Relaxed structures: P42/mnm CoGa3(111) on Cmce Ga(100)

1 cell of CoGa3(111) on 2 of Ga(100), with [10-1] along [01-1]; the film is strained by +1.7% and −0.7% in the plane and −0.1% along its normal. The learned potential PET-MAD placed the film on the substrate, for up to three pairs of terminations. DFT then relaxed up to 6 Å on each side of the interface, with the rest of the substrate held and the rest of the film rigid, and the same atoms of each slab alone.

The interface (16 Co and 96 Ga atoms), relaxed in r2SCAN+rVV10:
112
Lattice="4.4828 7.5639 0 -4.4828 7.5639 0 0 0 40.32" pbc="T T F"
Ga -0.219 2.523 6.981
Ga 0.223 5.031 6.988
Ga -2.021 6.302 6.987
Ga 2.462 6.302 6.987
Ga -2.462 8.813 6.987
Ga 2.021 8.813 6.987
Ga -0.219 10.086 6.981
Ga 0.223 12.595 6.988
Ga 0.451 1.16 9.238
Ga -2.688 4.936 9.244
Ga 1.794 4.936 9.244
Ga -0.444 6.408 9.234
Ga 0.451 8.724 9.238
Ga -1.79 10.186 9.234
Ga 2.692 10.186 9.234
Ga -0.444 13.972 9.234
Ga -0.377 2.603 11.456
Ga 0.377 4.961 11.456
Ga -1.864 6.385 11.456
Ga 2.619 6.385 11.456
Ga -2.619 8.743 11.456
Ga 1.864 8.743 11.456
Ga -0.377 10.167 11.456
Ga 0.377 12.525 11.456
Ga -2.609 4.921 13.645
Ga -1.87 10.167 13.621
Ga -0.33 14.013 13.553
Ga 0.405 1.231 13.742
Ga 1.796 4.93 13.669
Ga -0.439 6.399 13.729
Ga 0.452 8.695 13.706
Ga 2.667 10.146 13.664
Ga 2.542 6.529 15.602
Ga -0.33 10.22 15.679
Ga 0.406 12.593 15.788
Ga 0.253 4.934 15.907
Ga -1.868 6.437 16.028
Ga -0.386 2.534 16.058
Ga -2.618 8.82 16.06
Ga 1.852 8.881 16.103
Ga -0.606 13.68 17.805
Ga 1.208 6.217 17.86
Ga -1.405 10.742 17.889
Ga 0.274 0.889 18.327
Ga -2.299 4.995 18.26
Ga 0.534 8.778 18.455
Ga -1.716 7.523 18.625
Ga 2.806 10.142 18.674
Co 2.698 4.885 19.629
Ga 0.051 4.881 19.738
Ga 1.322 2.847 19.867
Ga -0.107 10.893 20.241
Ga 2.095 7.086 20.255
Ga 0.282 13.647 20.254
Co -1.804 6 20.574
Co -3.098 8.225 20.589
Co 1.434 9.234 20.901
Ga -0.671 8.112 20.972
Ga -0.684 1.448 21.356
Ga -2.095 3.831 21.373
Ga 2.413 4.8 22.02
Ga -0.248 5.824 22.288
Ga -2.452 9.586 22.318
Ga -2.926 6.837 22.5
Ga 1.553 7.823 23.041
Ga 0.203 10.128 23.022
Co 2.629 9.946 23.34
Ga 0.181 3.542 23.795
Co -1.816 10.938 24.049
Ga -0.304 0.781 24.094
Ga -2.519 4.523 24.062
Co 1.248 5.707 24.052
Ga -0.79 13.1 24.255
Co -3.279 6.641 24.762
Ga -0.801 6.538 24.963
Ga -2.196 8.808 24.983
Ga 2.267 9.787 25.68
Ga 1.897 7.016 25.855
Ga -0.35 10.796 25.852
Ga 1.512 4.242 26.024
Ga -2.987 5.228 26.719
Ga -4.372 7.506 26.742
Co -1.911 7.392 26.966
Ga 0.1 8.498 27.433
Co 2.565 8.348 27.636
Ga -2.631 9.513 27.648
Ga -0.397 5.731 27.651
Co 1.128 10.678 27.656
Ga -0.893 2.964 27.863
Co 1.13 4.074 28.334
Ga 2.184 6.239 28.684
Ga -0.896 11.456 28.687
Ga -2.241 7.23 29.267
Ga 4.044 8.17 29.408
Ga 1.738 12.021 29.423
Ga 1.451 9.249 29.601
Ga 1.385 2.636 30.304
Ga -0.016 4.986 30.308
Co 2.448 4.802 30.64
Co -2.062 5.801 31.145
Co -3.43 8.056 31.16
Ga -0.021 13.486 31.173
Ga 1.721 6.858 31.586
Ga -0.923 7.956 31.598
Ga -0.567 10.722 31.575
Co 1.143 9.111 31.829
Ga 3.497 8.911 32.044
Ga 2.117 11.22 32.07
Ga 1.428 4.252 32.762
Ga -0.624 5.589 33.114
Ga -2.895 9.384 33.118
Ga -2.871 6.827 33.42

The strained slab of P42/mnm CoGa3(111) alone (16 Co and 48 Ga atoms), relaxed in r2SCAN+rVV10:
64
Lattice="4.4828 7.5639 0 -4.4828 7.5639 0 0 0 26.88" pbc="T T F"
Ga 0.25 5.238 6.548
Ga -2.767 10.356 6.529
Co 2.594 4.953 6.773
Ga 0.249 13.713 6.843
Ga 2.09 7.235 6.956
Ga -0.123 10.949 7.01
Ga -0.702 8.137 7.275
Co -1.778 6.027 7.455
Co -3.111 8.244 7.466
Ga -0.752 1.494 8.033
Ga -2.159 3.818 8.007
Co 1.28 9.23 7.999
Ga 2.358 4.828 8.983
Ga -0.237 5.916 9.133
Ga -2.428 9.63 9.127
Ga -2.969 6.817 9.306
Ga 1.582 7.827 9.903
Ga 0.186 10.183 9.896
Co 2.644 9.989 10.208
Ga 0.16 3.554 10.683
Ga -0.31 0.785 10.868
Ga -2.521 4.554 10.855
Co -1.84 10.945 10.935
Co 1.214 5.719 10.951
Ga -0.832 13.1 11.255
Co -3.299 6.655 11.599
Ga -0.825 6.552 11.836
Ga -2.22 8.822 11.856
Ga 2.243 9.801 12.552
Ga 1.873 7.03 12.727
Ga -0.374 10.81 12.724
Ga 1.488 4.256 12.896
Ga -3.011 5.243 13.592
Ga -4.396 7.52 13.615
Co -1.935 7.406 13.838
Ga 0.076 8.512 14.305
Ga -0.421 5.746 14.523
Co 2.541 8.363 14.508
Ga -2.655 9.527 14.521
Co 1.104 10.692 14.528
Ga -0.917 2.979 14.736
Co 1.106 4.088 15.206
Ga 2.16 6.254 15.557
Ga -0.92 11.47 15.559
Ga -2.265 7.245 16.139
Ga 4.02 8.185 16.281
Ga 1.714 12.035 16.295
Ga 1.427 9.263 16.473
Ga 1.361 2.65 17.177
Ga -0.04 5 17.181
Co 2.424 4.816 17.513
Co -2.086 5.816 18.017
Co -3.454 8.071 18.032
Ga -0.045 13.501 18.045
Ga -0.591 10.736 18.447
Ga 1.697 6.872 18.459
Ga -0.947 7.971 18.471
Co 1.119 9.126 18.701
Ga 3.473 8.926 18.916
Ga 2.093 11.235 18.943
Ga 1.404 4.267 19.634
Ga -0.648 5.603 19.987
Ga -2.919 9.399 19.991
Ga -2.895 6.841 20.293

The interface (16 Co and 96 Ga atoms), relaxed in r2SCAN+rVV10:
112
Lattice="4.4828 7.5639 0 -4.4828 7.5639 0 0 0 40.32" pbc="T T F"
Ga -0.219 2.523 7.027
Ga 0.223 5.031 7.033
Ga -2.021 6.302 7.032
Ga 2.462 6.302 7.032
Ga -2.462 8.813 7.032
Ga 2.021 8.813 7.032
Ga -0.219 10.086 7.027
Ga 0.223 12.595 7.033
Ga 0.451 1.16 9.283
Ga -2.688 4.936 9.289
Ga 1.794 4.936 9.289
Ga -0.444 6.408 9.279
Ga 0.451 8.724 9.283
Ga -1.79 10.186 9.279
Ga 2.692 10.186 9.279
Ga -0.444 13.972 9.279
Ga -0.377 2.603 11.501
Ga 0.377 4.961 11.501
Ga -1.864 6.385 11.501
Ga 2.619 6.385 11.501
Ga -2.619 8.743 11.501
Ga 1.864 8.743 11.501
Ga -0.377 10.167 11.501
Ga 0.377 12.525 11.501
Ga 0.404 1.184 13.699
Ga 1.881 4.934 13.687
Ga -2.589 4.981 13.674
Ga -0.341 6.396 13.711
Ga 0.303 8.772 13.683
Ga 2.609 10.202 13.652
Ga -0.375 13.98 13.698
Ga -1.838 10.17 13.818
Ga 1.85 8.678 15.687
Ga 0.329 12.393 15.745
Ga -0.381 2.653 15.865
Ga -1.825 6.416 15.92
Ga 2.644 6.367 15.895
Ga 0.405 4.987 15.963
Ga -2.597 8.756 16.021
Ga -0.368 10.058 16.298
Ga 2.164 10.058 17.781
Ga -2.662 4.971 17.875
Ga -0.301 14.194 18.008
Ga 0.351 1.476 18.112
Ga 1.935 4.982 18.136
Ga -0.293 6.285 18.279
Ga -1.828 10.245 18.69
Ga 0.186 8.666 18.977
Ga -1.175 4.486 19.947
Ga 2.902 8.992 19.946
Ga 2.522 6.476 20.14
Ga 0.66 13.21 20.131
Ga 1.004 2.01 20.734
Co -0.992 9.49 21.032
Ga -2.112 7.396 21.093
Ga 1.019 10.647 21.454
Ga -1.68 11.67 21.513
Ga 0.566 7.815 21.649
Co -0.996 2.872 21.785
Co -2.419 5.19 21.958
Ga 0.033 5.016 22.238
Co 2.044 6.144 22.487
Ga 3.055 8.338 22.766
Ga -0.008 13.521 22.796
Ga -1.316 9.311 23.397
Ga 0.545 2.657 23.544
Ga -1.756 6.566 23.661
Ga -2.127 3.732 23.8
Ga 2.296 4.727 24.429
Ga 0.927 7.078 24.454
Co 3.376 6.897 24.733
Ga -3.569 8.038 25.195
Co -1.082 7.87 25.409
Ga 2.687 9.035 25.422
Co -2.519 10.2 25.43
Ga 0.439 12.817 25.424
Ga -0.057 10.05 25.637
Co 1.961 11.155 26.101
Ga -0.056 3.487 26.326
Ga -1.451 5.757 26.345
Ga 3.011 6.736 27.042
Ga 0.394 7.745 27.214
Ga -1.841 11.529 27.217
Ga -2.227 8.755 27.386
Ga 2.239 9.741 28.081
Ga 0.855 12.019 28.104
Co -1.167 4.341 28.328
Ga 0.838 5.454 28.749
Co 1.869 7.614 28.991
Co -1.191 12.843 28.98
Ga 0.34 2.668 29.062
Ga -1.91 6.453 29.061
Ga 4.341 7.443 29.267
Co -2.62 8.575 29.703
Ga -0.156 8.383 30.03
Ga -1.571 10.741 30.033
Ga -1.497 4.173 30.609
Ga 2.514 8.936 30.769
Ga 0.293 12.689 30.764
Ga 2.12 6.15 30.955
Ga 0.769 1.936 31.866
Ga -2.339 7.174 31.869
Co -1.262 9.315 31.943
Co -1.35 2.751 32.455
Co -2.686 4.967 32.467
Ga 0.727 10.417 32.594
Ga 0.139 7.629 32.9
Ga -2.042 11.331 32.923
Ga -0.229 4.837 33.038
Co 1.882 6.041 33.192
Ga -0.222 13.363 33.346
Ga 2.847 8.192 33.369

The strained slab of P42/mnm CoGa3(111) alone (16 Co and 48 Ga atoms), relaxed in r2SCAN+rVV10:
64
Lattice="4.4828 7.5639 0 -4.4828 7.5639 0 0 0 26.88" pbc="T T F"
Ga -1.664 4.109 6.69
Ga 2.821 9.181 6.842
Ga 0.627 12.868 6.855
Ga 3.217 6.811 7.207
Ga 1.004 2.035 7.957
Ga -2.142 7.35 7.952
Co -1.123 9.437 8.163
Ga 0.576 7.826 8.348
Ga -1.722 11.68 8.342
Ga 0.908 10.582 8.513
Co -1.022 2.916 8.793
Co -2.407 5.195 8.82
Ga 0.044 5.053 8.854
Co 2.071 6.189 9.275
Ga 3.086 8.36 9.694
Ga 0.04 13.556 9.694
Ga -1.402 9.303 10.393
Ga 0.478 2.819 10.566
Ga -1.692 6.543 10.554
Ga -2.195 3.763 10.725
Ga 2.305 4.762 11.305
Ga 0.926 7.097 11.302
Co 3.368 6.908 11.646
Ga -3.574 8.048 12.103
Co -1.095 7.882 12.344
Ga 2.675 9.047 12.356
Co -2.532 10.211 12.364
Ga 0.426 12.829 12.359
Ga -0.07 10.062 12.571
Co 1.948 11.167 13.036
Ga -0.069 3.499 13.26
Ga -1.464 5.769 13.28
Ga 2.998 6.748 13.976
Ga 0.381 7.757 14.148
Ga -1.854 11.541 14.151
Ga -2.239 8.767 14.32
Ga 2.227 9.753 15.016
Ga 0.842 12.03 15.039
Co -1.179 4.353 15.262
Ga 0.825 5.466 15.683
Co 1.857 7.626 15.925
Co -1.204 12.855 15.914
Ga 0.327 2.68 15.996
Ga -1.922 6.465 15.996
Ga 4.329 7.455 16.202
Co -2.633 8.586 16.637
Ga -0.169 8.395 16.965
Ga -1.584 10.753 16.968
Ga -1.51 4.185 17.543
Ga 2.502 8.948 17.703
Ga 0.28 12.701 17.699
Ga 2.108 6.162 17.89
Ga 0.757 1.948 18.801
Ga -2.352 7.186 18.804
Co -1.275 9.327 18.878
Co -1.363 2.763 19.39
Co -2.699 4.979 19.402
Ga 0.714 10.429 19.528
Ga 0.126 7.641 19.834
Ga -2.055 11.343 19.857
Ga -0.242 4.848 19.973
Co 1.869 6.053 20.126
Ga 2.834 8.203 20.304
Ga -0.235 13.375 20.28

The interface (16 Co and 96 Ga atoms), relaxed in r2SCAN+rVV10:
112
Lattice="4.4828 7.5639 0 -4.4828 7.5639 0 0 0 40.32" pbc="T T F"
Ga -0.219 2.523 6.802
Ga 0.223 5.031 6.808
Ga -2.021 6.302 6.808
Ga 2.462 6.302 6.808
Ga -2.462 8.813 6.807
Ga 2.021 8.813 6.807
Ga -0.219 10.086 6.802
Ga 0.223 12.595 6.808
Ga 0.451 1.16 9.058
Ga -2.688 4.936 9.064
Ga 1.794 4.936 9.064
Ga -0.444 6.408 9.054
Ga 0.451 8.724 9.058
Ga -1.79 10.186 9.054
Ga 2.692 10.186 9.054
Ga -0.444 13.972 9.054
Ga -0.377 2.603 11.276
Ga 0.377 4.961 11.276
Ga -1.864 6.385 11.276
Ga 2.619 6.385 11.276
Ga -2.619 8.743 11.276
Ga 1.864 8.743 11.276
Ga -0.377 10.167 11.276
Ga 0.377 12.525 11.276
Ga 1.875 4.96 13.448
Ga -0.339 6.454 13.399
Ga 0.391 1.244 13.537
Ga -2.611 4.936 13.482
Ga 0.425 8.792 13.519
Ga -1.813 10.202 13.505
Ga 2.662 10.166 13.507
Ga -0.343 14.016 13.453
Ga 0.266 4.843 15.593
Ga 2.585 6.412 15.579
Ga -1.749 6.521 15.58
Ga 0.334 12.594 15.628
Ga -2.587 8.858 15.744
Ga 1.861 8.756 15.771
Ga -0.322 10.212 15.834
Ga -0.464 2.489 15.927
Ga 2.022 5.011 17.604
Ga -3.312 6.349 17.605
Ga -0.543 5.942 17.949
Ga 0.237 8.483 17.853
Ga 0.607 1.28 18.195
Ga -1.677 10.279 18.2
Ga 2.491 9.34 18.837
Ga -2.307 4.356 19.123
Ga -0.497 12.877 19.276
Ga 1.643 6.815 19.522
Ga -3.113 7.243 20.25
Co -2.292 9.469 20.412
Ga -0.159 1.966 20.629
Ga -0.59 7.86 20.85
Ga -0.146 10.537 20.777
Ga 1.6 4.127 20.93
Co 2.281 10.549 21.173
Co 0.835 12.757 21.217
Ga -1.145 5.132 21.371
Co 0.891 6.233 21.754
Ga 1.879 8.42 22.035
Ga 3.32 6.073 22.059
Ga -2.55 9.37 22.748
Ga -0.785 2.931 23.033
Ga -2.949 6.554 22.97
Ga 1.062 11.365 23.118
Ga 1.142 4.818 23.742
Ga -0.273 7.148 23.714
Co 2.184 6.979 24.039
Ga -0.278 0.553 24.462
Co 0.767 2.714 24.739
Co -2.29 7.931 24.708
Ga 1.474 9.098 24.733
Ga -0.785 12.904 24.783
Ga -1.266 10.099 24.976
Co 0.739 11.218 25.42
Ga -1.278 3.55 25.644
Ga -2.674 5.82 25.664
Ga 1.789 6.799 26.36
Ga 1.419 4.028 26.535
Ga -0.828 7.808 26.532
Ga -3.449 8.818 26.704
Ga 1.017 9.805 27.4
Ga -0.367 12.082 27.423
Co -2.389 4.404 27.646
Ga -0.378 5.51 28.113
Ga -0.872 2.734 28.332
Co 2.069 5.332 28.316
Ga -3.121 6.524 28.316
Co 0.644 7.676 28.31
Ga 3.11 7.494 28.587
Co 0.636 1.076 29.013
Ga 1.692 3.246 29.4
Ga -1.371 8.454 29.357
Ga 1.756 11.814 29.939
Ga 1.267 9.009 30.079
Ga -0.952 12.73 30.114
Ga 0.914 6.234 30.291
Ga -0.494 1.988 31.049
Ga -3.585 7.211 30.954
Co -2.483 9.352 31.289
Co 1.932 10.36 31.762
Co 0.563 12.62 31.849
Ga -0.465 10.461 31.886
Ga -1.063 7.679 32.258
Ga 1.167 3.808 32.381
Ga -1.415 4.834 32.386
Co 0.65 6.103 32.526
Ga 2.974 5.806 32.748
Ga 1.679 8.239 32.694
Ga -3.52 9.058 33.531
Ga -3.433 6.541 33.569

The strained slab of P42/mnm CoGa3(111) alone (16 Co and 48 Ga atoms), relaxed in r2SCAN+rVV10:
64
Lattice="4.4828 7.5639 0 -4.4828 7.5639 0 0 0 28" pbc="T T F"
Ga 1.748 7.135 6.964
Ga -0.723 13.114 6.974
Ga -3.149 7.371 7.739
Ga -0.193 2.161 7.813
Co -2.282 9.504 7.992
Ga -0.502 7.955 8.134
Ga -0.101 10.621 8.129
Ga 1.679 4.214 8.174
Ga -1.154 5.091 8.616
Co 2.281 10.553 8.736
Co 0.891 12.836 8.664
Co 0.858 6.227 9.204
Ga 1.918 8.41 9.488
Ga 3.317 6.042 9.597
Ga -2.55 9.399 10.224
Ga -0.691 2.909 10.42
Ga -2.903 6.626 10.384
Ga 1.087 11.416 10.575
Ga 1.145 4.812 11.136
Ga -0.275 7.181 11.102
Co 2.184 6.986 11.514
Ga -0.281 0.555 11.961
Co 0.765 2.723 12.207
Co -2.28 7.942 12.172
Ga 1.475 9.118 12.158
Ga -0.788 12.898 12.235
Ga -1.274 10.1 12.491
Co 0.74 11.224 12.879
Ga -1.278 3.556 13.103
Ga -2.673 5.826 13.123
Ga 1.789 6.805 13.819
Ga 1.42 4.034 13.994
Ga -0.828 7.814 13.991
Ga -3.448 8.824 14.163
Ga 1.018 9.811 14.859
Ga -0.367 12.088 14.882
Co -2.388 4.41 15.106
Ga -0.377 5.516 15.573
Ga -0.872 2.74 15.792
Co 2.069 5.338 15.775
Ga -3.121 6.53 15.775
Co 0.645 7.682 15.769
Ga 3.11 7.5 16.046
Co 0.637 1.082 16.472
Ga -1.37 8.46 16.817
Ga 1.692 3.252 16.859
Ga 1.756 11.82 17.398
Ga 1.267 9.015 17.538
Ga -0.951 12.736 17.573
Ga 0.914 6.24 17.75
Ga -3.585 7.217 18.413
Ga -0.493 1.994 18.508
Co -2.482 9.358 18.748
Co 1.932 10.366 19.221
Ga -0.465 10.467 19.345
Co 0.563 12.626 19.308
Ga -1.063 7.685 19.718
Ga 1.167 3.814 19.84
Ga -1.415 4.84 19.845
Co 0.65 6.109 19.985
Ga 2.974 5.812 20.207
Ga 1.679 8.245 20.154
Ga -3.432 6.547 21.029
Ga -3.519 9.064 20.99
